Relaxed structures: Cmc21 Si2N2O(010) on R-3m TlSbTe2(10-14)

2 cells of Si2N2O(010) on 2 of TlSbTe2(10-14), with [100] along [1-210]; the film is strained by +0.3% and −4.1% in the plane and +0.5% along its normal. The learned potential PET-MAD placed the film on the substrate, for up to three pairs of terminations. DFT then relaxed up to 6 Å on each side of the interface, with the rest of the substrate held and the rest of the film rigid, and the same atoms of each slab alone.

The interface (56 N, 28 O, 14 Sb, 56 Si, 28 Te and 14 Tl atoms), relaxed in r2SCAN+rVV10:
196
Lattice="8.8971 0 0 0 9.302 0 0 0 53.76" pbc="T T F"
Tl 4.444 5.963 6.835
Tl 8.893 5.963 6.835
Te 2.215 8.529 6.805
Te 6.664 8.529 6.805
Sb 4.447 1.208 7.087
Sb 8.896 1.208 7.087
Te 2.215 3.542 7.052
Te 6.663 3.542 7.052
Te 4.442 1.358 9.938
Te 8.89 1.358 9.938
Sb 2.216 3.582 9.969
Sb 6.665 3.582 9.969
Tl 2.221 8.142 10.089
Tl 6.67 8.142 10.089
Te 4.444 5.655 10.164
Te 8.892 5.655 10.164
Te 2.224 3.304 13.196
Te 6.673 3.304 13.196
Tl 0 0.792 13.319
Tl 4.449 0.792 13.319
Sb 0 5.443 13.319
Sb 4.449 5.443 13.319
Te 2.224 7.583 13.442
Te 6.673 7.583 13.442
Te 0 5.431 16.408
Te 4.449 5.431 16.408
Tl 2.224 2.92 16.531
Tl 6.673 2.92 16.531
Sb 2.224 7.571 16.531
Sb 6.673 7.571 16.531
Te 0 0.408 16.654
Te 4.449 0.408 16.654
Te 2.224 7.558 19.62
Te 6.673 7.558 19.62
Sb 0 0.396 19.743
Sb 4.449 0.396 19.743
Tl 0 5.047 19.743
Tl 4.449 5.047 19.743
Te 2.224 2.536 19.866
Te 6.673 2.536 19.866
Te 0.004 0.268 22.715
Te 4.453 0.256 22.739
Sb 2.337 2.413 22.833
Sb 6.562 2.417 22.835
Tl 2.207 7.094 22.907
Tl 6.697 7.092 22.907
Te 4.452 4.503 23.033
Te 0.006 4.441 23.407
Te 1.914 1.726 26.03
Te 7.009 1.726 26.029
Te 1.986 6.359 26.101
Te 6.939 6.36 26.101
Tl 4.462 8.93 26.233
Sb 0.013 3.997 26.269
Sb 4.463 4.507 26.939
Tl 0.014 8.894 27.874
O 4.462 1.678 27.982
O 4.463 6.327 28.073
Si 2.951 2.247 28.302
Si 5.974 2.247 28.301
Si 2.897 6.977 28.361
Si 6.028 6.977 28.361
N 2.992 3.922 28.452
N 5.933 3.922 28.452
N 2.853 8.602 28.475
N 6.072 8.602 28.475
N 2.463 1.586 29.782
N 6.463 1.586 29.781
N 2.473 6.211 29.811
N 6.453 6.211 29.811
Si 2.976 4.597 30.03
Si 5.95 4.597 30.029
Si 2.97 9.257 30.01
Si 5.956 9.257 30.01
O 0.014 1.924 30.683
O 4.463 4.532 30.693
O 0.015 6.608 30.685
O 4.463 9.215 30.668
Si 1.55 2.264 31.046
Si 7.376 2.263 31.045
Si 1.553 6.923 31.056
Si 7.373 6.923 31.055
N 1.886 3.913 31.171
N 7.039 3.913 31.17
N 1.895 8.573 31.186
N 7.031 8.573 31.186
N 1.912 1.591 32.581
N 7.014 1.591 32.581
N 1.906 6.238 32.588
N 7.02 6.237 32.588
Si 1.562 4.582 32.73
Si 7.363 4.581 32.73
Si 1.562 9.238 32.736
Si 7.363 9.238 32.735
O 0.014 4.264 33.108
O 0.014 8.933 33.124
O 4.464 1.952 33.432
O 4.464 6.601 33.429
Si 2.914 2.263 33.796
Si 6.014 2.261 33.798
Si 2.914 6.913 33.796
Si 6.014 6.912 33.798
N 2.568 3.916 33.95
N 6.355 3.916 33.948
N 2.568 8.567 33.95
N 6.355 8.567 33.948
N 2.569 1.592 35.343
N 6.356 1.59 35.343
N 2.569 6.243 35.343
N 6.356 6.241 35.343
Si 2.913 4.588 35.495
Si 6.013 4.586 35.495
Si 2.913 9.239 35.495
Si 6.013 9.237 35.495
O 4.463 4.284 35.866
O 4.463 8.935 35.866
O 0.015 1.959 36.186
O 0.015 6.61 36.186
Si 1.565 2.261 36.557
Si 7.362 2.263 36.556
Si 1.565 6.912 36.557
Si 7.362 6.913 36.556
N 1.906 3.916 36.707
N 7.016 3.916 36.709
N 1.906 8.567 36.707
N 7.016 8.567 36.709
N 1.908 1.59 38.103
N 7.017 1.592 38.102
N 1.908 6.241 38.103
N 7.017 6.243 38.102
Si 1.564 4.586 38.255
Si 7.361 4.588 38.254
Si 1.564 9.237 38.255
Si 7.361 9.239 38.254
O 0.014 4.284 38.626
O 0.014 8.935 38.626
O 4.464 1.959 38.946
O 4.464 6.61 38.946
Si 2.914 2.263 39.315
Si 6.014 2.261 39.317
Si 2.914 6.913 39.315
Si 6.014 6.912 39.317
N 2.568 3.916 39.469
N 6.355 3.916 39.467
N 2.568 8.567 39.469
N 6.355 8.567 39.467
N 2.569 1.592 40.862
N 6.356 1.59 40.862
N 2.569 6.243 40.862
N 6.356 6.241 40.862
Si 2.913 4.588 41.014
Si 6.013 4.586 41.014
Si 2.913 9.239 41.014
Si 6.013 9.237 41.014
O 4.463 4.284 41.385
O 4.463 8.935 41.385
O 0.014 1.946 41.688
O 0.014 6.597 41.688
Si 1.56 2.26 42.073
Si 7.366 2.258 42.073
Si 1.56 6.911 42.073
Si 7.366 6.909 42.073
N 1.895 3.918 42.214
N 7.032 3.915 42.215
N 1.895 8.569 42.214
N 7.032 8.566 42.215
N 1.886 1.593 43.622
N 7.041 1.59 43.623
N 1.886 6.244 43.622
N 7.041 6.241 43.623
Si 1.545 4.592 43.751
Si 7.384 4.591 43.75
Si 1.545 9.243 43.751
Si 7.384 9.242 43.75
O 0.016 4.24 44.142
O 0.016 8.891 44.142
O 4.462 2.018 44.314
O 4.462 6.669 44.314
Si 2.918 2.224 44.855
Si 6.007 2.221 44.854
Si 2.918 6.874 44.855
Si 6.007 6.872 44.854
N 2.571 3.894 44.953
N 6.361 3.891 44.955
N 2.571 8.545 44.953
N 6.361 8.542 44.955
Si 3.119 0.083 46.279
Si 5.813 0.075 46.283
Si 3.119 4.734 46.279
Si 5.813 4.726 46.283
N 2.686 1.617 46.409
N 6.234 1.614 46.409
N 2.686 6.268 46.409
N 6.234 6.265 46.409
O 4.463 4.09 46.948
O 4.463 8.742 46.948

The strained slab of Cmc21 Si2N2O(010) alone (56 N, 28 O and 56 Si atoms), relaxed in r2SCAN+rVV10:
140
Lattice="8.8971 0 0 0 9.302 0 0 0 33.6" pbc="T T F"
O 4.464 1.762 7.255
O 4.464 6.413 7.255
N 2.688 3.932 7.787
N 6.24 3.931 7.787
N 2.688 8.583 7.787
N 6.24 8.582 7.787
Si 3.113 2.396 7.915
Si 5.816 2.395 7.915
Si 3.113 7.047 7.915
Si 5.816 7.046 7.915
N 2.557 1.557 9.238
N 6.371 1.557 9.239
N 2.557 6.208 9.238
N 6.371 6.208 9.238
Si 2.918 4.538 9.341
Si 6.01 4.537 9.341
Si 2.918 9.189 9.341
Si 6.01 9.188 9.341
O 4.464 4.361 9.88
O 4.464 9.012 9.88
O 0.016 1.896 10.056
O 0.015 6.547 10.056
Si 7.385 2.25 10.452
Si 1.544 2.25 10.452
Si 1.543 6.901 10.452
Si 7.385 6.901 10.452
N 1.889 3.9 10.579
N 7.039 3.9 10.579
N 1.889 8.551 10.579
N 7.039 8.551 10.579
N 1.899 1.576 11.986
N 7.03 1.575 11.987
N 1.899 6.227 11.986
N 7.03 6.226 11.987
Si 1.562 4.568 12.13
Si 7.366 4.567 12.13
Si 1.562 9.219 12.13
Si 7.366 9.218 12.13
O 0.015 4.254 12.515
O 0.015 8.905 12.516
O 4.465 1.934 12.819
O 4.465 6.585 12.818
Si 2.915 2.248 13.192
Si 6.015 2.247 13.194
Si 2.915 6.899 13.192
Si 6.015 6.898 13.194
N 2.569 3.901 13.345
N 6.356 3.902 13.344
N 2.569 8.553 13.345
N 6.356 8.553 13.344
N 2.57 1.578 14.738
N 6.357 1.576 14.739
N 2.57 6.229 14.738
N 6.357 6.227 14.739
Si 2.914 4.574 14.891
Si 6.014 4.572 14.891
Si 2.914 9.225 14.891
Si 6.014 9.223 14.891
O 4.464 4.269 15.262
O 4.464 8.921 15.262
O 0.017 1.945 15.583
O 0.017 6.596 15.583
Si 1.567 2.247 15.953
Si 7.364 2.248 15.952
Si 1.567 6.898 15.953
Si 7.364 6.899 15.952
N 1.907 3.902 16.103
N 7.018 3.901 16.105
N 1.907 8.553 16.103
N 7.018 8.553 16.105
N 1.909 1.576 17.499
N 7.019 1.578 17.498
N 1.909 6.227 17.499
N 7.019 6.229 17.498
Si 1.566 4.572 17.651
Si 7.363 4.574 17.65
Si 1.566 9.223 17.651
Si 7.363 9.225 17.65
O 0.015 4.269 18.022
O 0.015 8.921 18.022
O 4.465 1.945 18.342
O 4.465 6.596 18.342
Si 2.915 2.248 18.711
Si 6.015 2.247 18.713
Si 2.915 6.899 18.711
Si 6.015 6.898 18.713
N 2.569 3.901 18.865
N 6.356 3.902 18.863
N 2.569 8.553 18.865
N 6.356 8.553 18.863
N 2.57 1.578 20.258
N 6.357 1.576 20.258
N 2.57 6.229 20.258
N 6.357 6.227 20.258
Si 2.914 4.574 20.41
Si 6.014 4.572 20.41
Si 2.914 9.225 20.41
Si 6.014 9.223 20.41
O 4.464 4.269 20.781
O 4.464 8.921 20.781
O 0.015 1.931 21.084
O 0.015 6.582 21.084
Si 1.562 2.246 21.469
Si 7.367 2.244 21.469
Si 1.562 6.897 21.469
Si 7.367 6.894 21.469
N 1.896 3.904 21.61
N 7.033 3.901 21.611
N 1.896 8.555 21.61
N 7.033 8.552 21.611
N 1.887 1.579 23.018
N 7.042 1.576 23.019
N 1.887 6.229 23.018
N 7.042 6.227 23.019
Si 1.546 4.578 23.148
Si 7.385 4.577 23.146
Si 1.546 9.229 23.148
Si 7.385 9.228 23.146
O 0.017 4.226 23.538
O 0.017 8.877 23.538
O 4.464 2.004 23.71
O 4.464 6.655 23.71
Si 6.008 2.207 24.25
Si 6.008 6.858 24.25
Si 2.919 2.209 24.25
N 2.572 3.88 24.349
Si 2.919 6.86 24.25
N 2.572 8.531 24.349
N 6.362 3.876 24.351
N 6.362 8.527 24.351
Si 3.12 0.069 25.675
Si 5.814 0.061 25.679
Si 3.12 4.72 25.675
Si 5.814 4.712 25.679
N 2.687 1.603 25.805
N 6.235 1.6 25.805
N 2.687 6.254 25.805
N 6.235 6.251 25.805
O 4.464 4.076 26.345
O 4.464 8.727 26.345

The interface (56 N, 28 O, 14 Sb, 56 Si, 28 Te and 14 Tl atoms), relaxed in r2SCAN+rVV10:
196
Lattice="8.8971 0 0 0 9.302 0 0 0 53.76" pbc="T T F"
Tl 4.444 5.963 7.112
Tl 8.893 5.963 7.112
Te 2.215 8.529 7.082
Te 6.664 8.529 7.082
Te 2.215 3.542 7.329
Te 6.663 3.542 7.329
Sb 4.447 1.208 7.364
Sb 8.896 1.208 7.364
Te 4.442 1.358 10.215
Te 8.89 1.358 10.215
Sb 2.216 3.582 10.246
Sb 6.665 3.582 10.246
Te 4.444 5.655 10.441
Te 8.892 5.655 10.441
Tl 2.221 8.142 10.366
Tl 6.67 8.142 10.366
Te 2.224 3.304 13.473
Te 6.673 3.304 13.473
Tl 0 0.792 13.596
Tl 4.449 0.792 13.596
Sb 0 5.443 13.596
Sb 4.449 5.443 13.596
Te 2.224 7.583 13.719
Te 6.673 7.583 13.719
Te 0 5.431 16.685
Te 4.449 5.431 16.685
Tl 2.224 2.92 16.808
Tl 6.673 2.92 16.808
Sb 2.224 7.571 16.808
Sb 6.673 7.571 16.808
Te 0 0.408 16.931
Te 4.449 0.408 16.931
Te 2.224 7.558 19.897
Te 6.673 7.558 19.897
Sb 0 0.396 20.02
Sb 4.449 0.396 20.02
Tl 0 5.047 20.02
Tl 4.449 5.047 20.02
Te 2.224 2.536 20.143
Te 6.673 2.536 20.143
Te 4.455 0.305 23.007
Te 8.889 0.312 23.027
Sb 6.707 2.507 23.041
Sb 2.283 2.476 23.069
Tl 6.703 7.085 23.093
Tl 2.238 7.092 23.207
Te 0.001 4.537 23.431
Te 4.426 4.56 23.39
Te 6.773 1.981 26.269
Te 6.708 6.532 26.314
Te 2.307 2.134 26.494
Tl 4.455 9.126 26.537
Te 2.224 6.597 26.578
Sb 8.281 4.275 26.85
Sb 3.959 4.484 26.803
Tl 8.869 8.935 26.836
N 6.988 4.111 28.607
N 6.775 8.853 28.661
Si 6.439 2.51 28.788
N 3.129 4.189 28.803
Si 6.387 7.255 28.804
N 3.01 8.947 28.77
Si 3.28 2.511 28.907
O 4.811 6.823 28.942
Si 3.261 7.33 28.891
O 4.866 2.151 29.003
O 0.472 4.62 29.572
O 0.392 9.221 29.578
Si 1.967 0.202 29.944
Si 7.693 0.16 29.913
Si 7.783 4.842 29.93
Si 2.054 4.871 29.927
N 7.329 6.478 30.041
N 7.361 1.825 30.063
N 2.285 1.871 30.115
N 2.36 6.53 30.102
N 2.278 4.201 31.501
N 7.394 4.172 31.464
N 7.399 8.823 31.493
N 2.223 8.851 31.529
Si 7.722 2.51 31.608
Si 1.929 7.186 31.638
Si 7.718 7.164 31.599
Si 1.925 2.55 31.652
O 0.373 6.816 31.936
O 0.375 2.217 31.996
O 4.842 4.538 32.321
O 4.828 9.188 32.318
Si 3.277 0.204 32.698
Si 6.381 0.192 32.693
Si 6.393 4.846 32.691
Si 3.295 4.859 32.702
N 6.72 1.854 32.838
N 6.732 6.501 32.84
N 2.943 1.864 32.851
N 2.94 6.512 32.853
N 2.947 4.183 34.242
N 6.735 4.181 34.243
N 2.947 8.834 34.242
N 6.735 8.832 34.243
Si 3.292 2.528 34.394
Si 6.392 2.526 34.395
Si 3.292 7.179 34.394
Si 6.392 7.177 34.395
O 4.841 2.224 34.766
O 4.841 6.875 34.766
O 0.394 4.55 35.086
O 0.394 9.201 35.086
Si 1.944 0.201 35.457
Si 7.741 0.203 35.456
Si 1.944 4.852 35.457
Si 7.741 4.853 35.456
N 2.285 1.856 35.607
N 7.395 1.855 35.609
N 2.285 6.507 35.607
N 7.395 6.507 35.609
N 2.286 4.181 37.003
N 7.396 4.183 37.002
N 2.286 8.832 37.003
N 7.396 8.834 37.002
Si 1.943 2.526 37.155
Si 7.74 2.528 37.154
Si 1.943 7.177 37.155
Si 7.74 7.179 37.154
O 0.393 2.224 37.525
O 0.393 6.875 37.525
O 4.843 4.55 37.846
O 4.843 9.201 37.846
Si 3.292 0.203 38.215
Si 6.393 0.201 38.216
Si 3.292 4.853 38.215
Si 6.393 4.852 38.216
N 2.946 1.855 38.368
N 6.734 1.856 38.367
N 2.946 6.507 38.368
N 6.734 6.507 38.367
N 2.947 4.183 39.761
N 6.735 4.181 39.762
N 2.947 8.834 39.761
N 6.735 8.832 39.762
Si 3.292 2.528 39.913
Si 6.392 2.526 39.914
Si 3.292 7.179 39.913
Si 6.392 7.177 39.914
O 4.841 2.224 40.285
O 4.841 6.875 40.285
O 0.394 4.55 40.605
O 0.394 9.201 40.605
Si 1.944 0.201 40.976
Si 7.741 0.203 40.975
Si 1.944 4.852 40.976
Si 7.741 4.853 40.975
N 2.285 1.856 41.126
N 7.395 1.855 41.128
N 2.285 6.507 41.126
N 7.395 6.507 41.128
N 2.294 4.179 42.516
N 7.393 4.181 42.516
N 2.294 8.831 42.516
N 7.393 8.832 42.516
Si 1.955 2.521 42.68
Si 7.73 2.522 42.68
Si 1.955 7.172 42.68
Si 7.73 7.173 42.68
O 0.393 2.22 43.054
O 0.393 6.87 43.054
O 4.843 4.501 43.45
O 4.843 9.152 43.45
Si 3.289 0.203 43.737
Si 6.397 0.203 43.737
Si 3.289 4.854 43.737
Si 6.397 4.854 43.737
N 2.977 1.859 43.88
N 6.711 1.861 43.883
N 2.977 6.511 43.88
N 6.711 6.512 43.883
N 2.822 4.158 45.258
N 6.866 4.16 45.258
N 2.822 8.809 45.258
N 6.866 8.811 45.258
Si 3.253 2.513 45.494
Si 6.434 2.514 45.496
Si 3.253 7.164 45.494
Si 6.434 7.165 45.496
O 4.843 2.363 45.788
O 4.843 7.014 45.788
Si 1.845 0.396 46.294
Si 7.843 0.401 46.293
Si 1.845 5.047 46.294
Si 7.843 5.051 46.293
O 0.394 4.409 46.615
O 0.394 9.059 46.615
N 2.247 1.894 46.678
N 7.438 1.896 46.683
N 2.247 6.545 46.678
N 7.438 6.547 46.683

The strained slab of Cmc21 Si2N2O(010) alone (56 N, 28 O and 56 Si atoms), relaxed in r2SCAN+rVV10:
140
Lattice="8.8971 0 0 0 9.302 0 0 0 32" pbc="T T F"
N 2.965 4.201 6.982
N 6.725 4.2 6.981
N 2.965 8.852 6.982
N 6.725 8.851 6.981
O 4.845 2.088 7.058
O 4.845 6.739 7.058
Si 3.388 2.712 7.378
Si 6.302 2.711 7.378
Si 3.388 7.363 7.378
Si 6.302 7.362 7.378
O 0.396 0.033 7.882
O 0.396 4.684 7.882
Si 1.984 0.176 8.187
Si 7.704 0.175 8.187
Si 1.984 4.827 8.187
Si 7.704 4.826 8.187
N 2.426 1.82 8.428
N 7.263 1.819 8.428
N 2.426 6.471 8.428
N 7.263 6.47 8.428
N 2.264 4.173 9.798
N 7.425 4.171 9.798
N 2.264 8.824 9.798
N 7.424 8.822 9.798
Si 1.949 2.516 9.948
Si 7.74 2.514 9.948
Si 1.949 7.167 9.948
Si 7.74 7.165 9.948
O 0.396 2.155 10.234
O 0.396 6.806 10.233
O 4.844 4.529 10.621
O 4.844 9.18 10.621
Si 3.285 0.183 11.003
Si 6.404 0.181 11.004
Si 3.285 4.834 11.003
Si 6.404 4.832 11.004
N 2.947 1.842 11.166
N 6.743 1.84 11.167
N 2.947 6.493 11.166
N 6.743 6.491 11.167
N 2.95 4.169 12.557
N 6.738 4.167 12.558
N 2.95 8.82 12.557
N 6.738 8.818 12.558
Si 3.294 2.514 12.709
Si 6.395 2.512 12.71
Si 3.294 7.165 12.709
Si 6.395 7.163 12.71
O 4.844 2.21 13.081
O 4.844 6.861 13.081
O 0.397 4.536 13.401
O 0.397 9.187 13.401
Si 1.947 0.187 13.772
Si 7.744 0.189 13.77
Si 1.947 4.838 13.772
Si 7.744 4.84 13.77
N 2.288 1.842 13.922
N 7.398 1.842 13.924
N 2.288 6.493 13.922
N 7.398 6.493 13.924
N 2.289 4.167 15.317
N 7.399 4.169 15.317
N 2.289 8.818 15.317
N 7.399 8.82 15.317
Si 1.946 2.512 15.469
Si 7.743 2.514 15.469
Si 1.946 7.163 15.469
Si 7.743 7.165 15.469
O 0.396 2.21 15.84
O 0.396 6.861 15.84
O 4.846 4.536 16.161
O 4.846 9.187 16.161
Si 3.295 0.189 16.53
Si 6.396 0.187 16.531
Si 3.295 4.84 16.53
Si 6.396 4.838 16.531
N 2.949 1.842 16.683
N 6.737 1.842 16.681
N 2.949 6.493 16.683
N 6.737 6.493 16.681
N 2.95 4.169 18.076
N 6.738 4.167 18.077
N 2.95 8.82 18.076
N 6.738 8.818 18.077
Si 3.294 2.514 18.228
Si 6.395 2.512 18.229
Si 3.294 7.165 18.228
Si 6.395 7.163 18.229
O 4.844 2.21 18.6
O 4.844 6.861 18.6
O 0.397 4.536 18.92
O 0.397 9.187 18.92
Si 1.947 0.187 19.291
Si 7.744 0.189 19.29
Si 1.947 4.838 19.291
Si 7.744 4.84 19.29
N 2.288 1.842 19.441
N 7.398 1.842 19.443
N 2.288 6.493 19.441
N 7.398 6.493 19.443
N 2.297 4.166 20.831
N 7.396 4.167 20.831
N 2.297 8.817 20.831
N 7.396 8.818 20.831
Si 1.958 2.507 20.995
Si 7.733 2.509 20.995
Si 1.958 7.158 20.995
Si 7.733 7.159 20.995
O 0.396 2.206 21.369
O 0.396 6.857 21.369
O 4.846 4.487 21.765
O 4.846 9.138 21.765
Si 3.292 0.189 22.052
Si 6.4 0.19 22.051
Si 3.292 4.84 22.052
Si 6.4 4.84 22.051
N 2.98 1.846 22.195
N 6.714 1.847 22.198
N 2.98 6.497 22.195
N 6.714 6.498 22.198
N 2.825 4.144 23.572
N 6.869 4.146 23.573
N 2.825 8.795 23.572
N 6.869 8.797 23.573
Si 3.256 2.499 23.809
Si 6.437 2.501 23.811
Si 3.256 7.15 23.809
Si 6.437 7.152 23.811
O 4.846 2.349 24.103
O 4.846 7 24.103
Si 1.848 0.383 24.609
Si 7.846 0.387 24.608
Si 1.848 5.034 24.609
Si 7.846 5.038 24.608
O 0.397 4.395 24.929
O 0.397 9.046 24.929
N 2.25 1.88 24.992
N 7.441 1.883 24.998
N 2.25 6.531 24.992
N 7.441 6.534 24.998
